Relaxed structures: P63mc ZnO(11-20) on F-43m AlAs(110)

3 cells of ZnO(11-20) on 4 of AlAs(110), with [1-100] along [001]; the film is strained by +2.7% and +1.2% in the plane and −2.0% along its normal. The learned potential PET-MAD placed the film on the substrate, for up to three pairs of terminations. DFT then relaxed up to 6 Å on each side of the interface, with the rest of the substrate held and the rest of the film rigid, and the same atoms of each slab alone.

The interface (36 Al, 36 As, 84 O and 84 Zn atoms), relaxed in r2SCAN+rVV10:
240
Lattice="0 5.6672 0 -16.0292 0 0 0 0 51.84" pbc="T T F"
As -14.03 4.08 6.668
As -10.022 4.08 6.668
As -6.015 4.08 6.668
As -2.008 4.08 6.668
Al -12.025 5.238 7.348
Al -8.018 5.238 7.348
Al -4.011 5.238 7.348
Al -0.003 5.238 7.348
Al -14.025 2.849 8.79
Al -10.018 2.849 8.79
Al -6.01 2.849 8.79
Al -2.003 2.849 8.79
As -12.023 1.425 8.904
As -8.015 1.425 8.904
As -4.008 1.425 8.904
As -0.001 1.425 8.904
As -14.025 4.222 10.867
As -10.017 4.222 10.867
As -6.01 4.222 10.867
As -2.003 4.222 10.867
Al -12.02 5.653 10.907
Al -8.013 5.653 10.907
Al -4.006 5.653 10.907
Al 0.002 5.653 10.907
As -12.022 1.417 12.889
As -8.015 1.417 12.889
As -4.007 1.417 12.889
As 0 1.417 12.889
Al -14.026 2.834 12.889
Al -10.018 2.834 12.889
Al -6.011 2.834 12.889
Al -2.004 2.834 12.889
Al -12.022 0 14.893
Al -8.015 0 14.893
Al -4.007 0 14.893
Al 0 0 14.893
As -14.026 4.25 14.893
As -10.018 4.25 14.893
As -6.011 4.25 14.893
As -2.004 4.25 14.893
As -12.022 1.417 16.897
As -8.015 1.417 16.897
As -4.007 1.417 16.897
As 0 1.417 16.897
Al -14.026 2.834 16.897
Al -10.018 2.834 16.897
Al -6.011 2.834 16.897
Al -2.004 2.834 16.897
As -6.048 4.248 18.835
Al -3.986 5.549 18.771
As -1.959 4.229 18.891
As -14.037 4.28 18.933
As -10.048 4.254 18.92
Al -8.064 5.657 18.895
Al -16.017 0.053 18.959
Al -12.042 0.072 18.981
As -3.988 1.278 20.703
Al -5.995 2.642 20.652
Al -2.065 2.773 20.858
As -8.031 1.336 20.953
As -0.031 1.454 21.028
As -12.045 1.608 20.977
Al -9.964 2.912 20.985
Al -14.094 2.998 21.041
As -5.904 3.841 22.692
Al -4.237 5.577 22.674
Al -7.622 5.452 22.85
Al -12.019 0.119 22.908
As -2.147 3.983 22.975
As -14.091 4.45 23.041
As -10.033 4.397 22.976
Al -0.304 5.591 22.979
O -4.372 1.055 24
Zn -6.018 2.166 24.436
O -7.072 0.431 24.455
O -0.991 0.631 24.549
Zn -0.66 2.674 24.539
O -11.995 0.837 24.566
Zn -11.121 2.721 24.566
Zn -13.99 0.635 24.795
Zn -9.049 0.336 24.878
Zn -2.857 0.281 24.855
O -9.357 2.138 24.956
O -14.894 2.252 24.95
Zn -5.971 5.164 25.97
O -6.499 3.245 26.074
Zn -8.514 3.231 26.237
Zn -13.928 3.351 26.158
O -11.965 3.451 26.199
Zn -11.368 5.31 26.199
O -1.228 3.487 26.296
O -3.935 5.187 26.283
Zn -0.406 5.317 26.27
O -14.516 5.226 26.357
Zn -3.105 3.493 26.539
O -9.378 4.999 26.456
O -6.559 0.453 27.652
Zn -5.949 2.346 27.741
Zn -11.184 2.479 27.746
Zn -8.567 0.485 27.827
O -11.893 0.618 27.807
O -1.251 0.59 27.78
O -3.936 2.365 27.808
Zn -0.464 2.428 27.806
Zn -3.232 0.539 27.863
Zn -13.866 0.596 27.895
O -9.205 2.328 27.887
O -14.554 2.426 27.87
O -6.544 3.348 29.338
Zn -5.93 5.234 29.332
Zn -13.856 3.404 29.405
O -11.878 3.408 29.372
Zn -8.55 3.362 29.397
Zn -3.225 3.376 29.422
O -1.249 3.389 29.373
O -14.605 5.236 29.411
O -9.219 5.206 29.427
O -3.926 5.22 29.398
Zn -0.547 5.244 29.375
Zn -11.202 5.266 29.367
Zn -13.906 0.542 30.962
O -11.909 0.548 30.96
Zn -8.563 0.542 30.962
O -6.566 0.548 30.96
Zn -3.22 0.542 30.962
O -1.222 0.548 30.96
O -14.579 2.402 30.961
Zn -11.234 2.407 30.961
O -9.236 2.402 30.961
Zn -5.891 2.407 30.961
O -3.893 2.402 30.961
Zn -0.548 2.407 30.961
Zn -13.906 3.376 32.546
O -11.909 3.381 32.544
Zn -8.563 3.376 32.546
O -6.566 3.381 32.544
Zn -3.22 3.376 32.546
O -1.222 3.381 32.544
O -14.579 5.235 32.545
Zn -11.234 5.241 32.545
O -9.236 5.235 32.545
Zn -5.891 5.241 32.545
O -3.893 5.235 32.545
Zn -0.548 5.241 32.545
Zn -13.906 0.542 34.13
O -11.909 0.548 34.129
Zn -8.563 0.542 34.13
O -6.566 0.548 34.129
Zn -3.22 0.542 34.13
O -1.222 0.548 34.129
O -14.579 2.402 34.13
Zn -11.234 2.407 34.129
O -9.236 2.402 34.13
Zn -5.891 2.407 34.129
O -3.893 2.402 34.13
Zn -0.548 2.407 34.129
Zn -13.906 3.376 35.714
O -11.909 3.381 35.713
Zn -8.563 3.376 35.714
O -6.566 3.381 35.713
Zn -3.22 3.376 35.714
O -1.222 3.381 35.713
O -14.579 5.235 35.714
Zn -11.234 5.241 35.713
O -9.236 5.235 35.714
Zn -5.891 5.241 35.713
O -3.893 5.235 35.714
Zn -0.548 5.241 35.713
Zn -13.906 0.542 37.298
O -11.909 0.548 37.297
Zn -8.563 0.542 37.298
O -6.566 0.548 37.297
Zn -3.22 0.542 37.298
O -1.222 0.548 37.297
O -14.579 2.402 37.298
Zn -11.234 2.407 37.297
O -9.236 2.402 37.298
Zn -5.891 2.407 37.297
O -3.893 2.402 37.298
Zn -0.548 2.407 37.297
Zn -13.906 3.376 38.883
O -11.909 3.381 38.881
Zn -8.563 3.376 38.883
O -6.566 3.381 38.881
Zn -3.22 3.376 38.883
O -1.222 3.381 38.881
O -14.579 5.235 38.882
Zn -11.234 5.241 38.882
O -9.236 5.235 38.882
Zn -5.891 5.241 38.882
O -3.893 5.235 38.882
Zn -0.548 5.241 38.882
Zn -13.906 0.542 40.467
O -11.909 0.548 40.465
Zn -8.563 0.542 40.467
O -6.566 0.548 40.465
Zn -3.22 0.542 40.467
O -1.222 0.548 40.465
O -14.579 2.402 40.467
Zn -11.234 2.407 40.466
O -9.236 2.402 40.467
Zn -5.891 2.407 40.466
O -3.893 2.402 40.467
Zn -0.548 2.407 40.466
Zn -13.891 3.392 42.019
Zn -8.548 3.392 42.019
Zn -3.204 3.392 42.019
Zn -11.219 5.224 42.018
Zn -5.876 5.224 42.018
Zn -0.533 5.224 42.018
O -11.899 3.369 42.051
O -6.556 3.369 42.051
O -1.213 3.369 42.051
O -14.571 5.25 42.054
O -9.228 5.25 42.054
O -3.885 5.25 42.054
O -11.909 0.526 43.627
O -6.566 0.526 43.627
O -1.223 0.526 43.627
O -14.582 2.426 43.628
O -9.239 2.426 43.628
O -3.895 2.426 43.628
Zn -13.896 0.586 43.677
Zn -8.553 0.586 43.677
Zn -3.21 0.586 43.677
Zn -11.224 2.366 43.676
Zn -5.881 2.366 43.676
Zn -0.538 2.366 43.676
Zn -13.754 3.608 44.941
Zn -8.411 3.608 44.941
Zn -3.067 3.608 44.941
Zn -11.082 5.013 44.941
Zn -5.739 5.013 44.941
Zn -0.396 5.013 44.941
O -11.928 3.362 45.182
O -6.585 3.362 45.182
O -1.242 3.362 45.182
O -14.6 5.258 45.185
O -9.257 5.258 45.185
O -3.914 5.258 45.185

The strained slab of P63mc ZnO(11-20) alone (84 O and 84 Zn atoms), relaxed in r2SCAN+rVV10:
168
Lattice="0 5.6672 0 -16.0292 0 0 0 0 33.6" pbc="T T F"
O -11.979 0.515 6.542
O -6.636 0.516 6.542
O -1.293 0.516 6.542
O -14.652 2.411 6.541
O -9.308 2.411 6.541
O -3.966 2.411 6.54
Zn -13.806 0.76 6.784
Zn -8.462 0.76 6.784
Zn -3.119 0.76 6.784
Zn -11.133 2.166 6.786
Zn -5.791 2.166 6.786
Zn -0.447 2.166 6.785
Zn -13.947 3.405 8.047
Zn -8.604 3.405 8.047
Zn -3.261 3.405 8.047
Zn -11.275 5.187 8.047
Zn -5.932 5.187 8.047
Zn -0.589 5.187 8.047
O -11.961 3.348 8.1
O -6.618 3.347 8.1
O -1.274 3.347 8.1
O -14.633 5.246 8.098
O -9.289 5.247 8.098
O -3.946 5.246 8.098
Zn -13.941 0.543 9.708
O -11.95 0.523 9.671
Zn -8.598 0.543 9.709
O -6.607 0.523 9.671
Zn -3.255 0.543 9.708
O -1.264 0.523 9.671
O -14.621 2.401 9.67
Zn -11.269 2.379 9.709
O -9.278 2.401 9.67
Zn -5.926 2.379 9.708
O -3.935 2.401 9.67
Zn -0.583 2.379 9.709
Zn -13.949 3.362 11.253
O -11.957 3.371 11.263
Zn -8.606 3.362 11.253
O -6.614 3.371 11.263
Zn -3.263 3.362 11.253
O -1.271 3.371 11.263
O -14.629 5.218 11.262
Zn -11.277 5.225 11.252
O -9.286 5.218 11.263
Zn -5.934 5.225 11.252
O -3.943 5.218 11.263
Zn -0.591 5.225 11.252
Zn -13.95 0.528 12.837
O -11.952 0.533 12.835
Zn -8.606 0.528 12.837
O -6.609 0.533 12.835
Zn -3.263 0.528 12.837
O -1.266 0.533 12.835
O -14.623 2.387 12.836
Zn -11.277 2.393 12.835
O -9.28 2.387 12.836
Zn -5.934 2.393 12.835
O -3.937 2.387 12.836
Zn -0.591 2.393 12.835
Zn -13.95 3.361 14.421
O -11.952 3.367 14.419
Zn -8.606 3.361 14.421
O -6.609 3.367 14.419
Zn -3.263 3.361 14.421
O -1.266 3.367 14.419
O -14.623 5.221 14.42
Zn -11.277 5.226 14.42
O -9.28 5.221 14.42
Zn -5.934 5.226 14.42
O -3.937 5.221 14.42
Zn -0.591 5.226 14.42
Zn -13.95 0.528 16.005
O -11.952 0.533 16.004
Zn -8.606 0.528 16.005
O -6.609 0.533 16.004
Zn -3.263 0.528 16.005
O -1.266 0.533 16.004
O -14.623 2.387 16.005
Zn -11.277 2.393 16.004
O -9.28 2.387 16.005
Zn -5.934 2.393 16.004
O -3.937 2.387 16.005
Zn -0.591 2.393 16.004
Zn -13.95 3.361 17.589
O -11.952 3.367 17.588
Zn -8.606 3.361 17.589
O -6.609 3.367 17.588
Zn -3.263 3.361 17.589
O -1.266 3.367 17.588
O -14.623 5.221 17.589
Zn -11.277 5.226 17.588
O -9.28 5.221 17.589
Zn -5.934 5.226 17.588
O -3.937 5.221 17.589
Zn -0.591 5.226 17.588
Zn -13.95 0.528 19.173
O -11.952 0.533 19.172
Zn -8.606 0.528 19.173
O -6.609 0.533 19.172
Zn -3.263 0.528 19.173
O -1.266 0.533 19.172
O -14.623 2.387 19.173
Zn -11.277 2.393 19.172
O -9.28 2.387 19.173
Zn -5.934 2.393 19.172
O -3.937 2.387 19.173
Zn -0.591 2.393 19.172
Zn -13.95 3.361 20.758
O -11.952 3.367 20.756
Zn -8.606 3.361 20.758
O -6.609 3.367 20.756
Zn -3.263 3.361 20.758
O -1.266 3.367 20.756
O -14.623 5.221 20.757
Zn -11.277 5.226 20.756
O -9.28 5.221 20.757
Zn -5.934 5.226 20.756
O -3.937 5.221 20.757
Zn -0.591 5.226 20.756
Zn -13.95 0.528 22.342
O -11.952 0.533 22.34
Zn -8.606 0.528 22.342
O -6.609 0.533 22.34
Zn -3.263 0.528 22.342
O -1.266 0.533 22.34
O -14.623 2.387 22.341
Zn -11.277 2.393 22.341
O -9.28 2.387 22.341
Zn -5.934 2.393 22.341
O -3.937 2.387 22.341
Zn -0.591 2.393 22.341
Zn -13.934 3.378 23.894
O -11.943 3.355 23.926
Zn -8.591 3.378 23.894
O -6.6 3.355 23.926
Zn -3.248 3.378 23.894
O -1.257 3.355 23.926
O -14.614 5.235 23.929
Zn -11.262 5.21 23.893
O -9.271 5.235 23.929
Zn -5.919 5.21 23.893
O -3.928 5.235 23.929
Zn -0.576 5.21 23.893
O -11.952 0.512 25.501
O -6.609 0.512 25.501
O -1.266 0.512 25.501
O -14.625 2.412 25.503
O -9.282 2.412 25.503
O -3.939 2.412 25.503
Zn -13.939 0.571 25.552
Zn -8.596 0.571 25.552
Zn -3.253 0.571 25.552
Zn -11.268 2.352 25.551
Zn -5.925 2.352 25.551
Zn -0.581 2.352 25.551
Zn -13.797 3.594 26.816
Zn -8.454 3.594 26.816
Zn -3.111 3.594 26.816
Zn -11.126 4.998 26.816
Zn -5.782 4.998 26.816
Zn -0.439 4.998 26.816
O -11.971 3.348 27.057
O -6.628 3.348 27.057
O -1.285 3.348 27.057
O -14.643 5.244 27.06
O -9.3 5.244 27.06
O -3.957 5.244 27.06
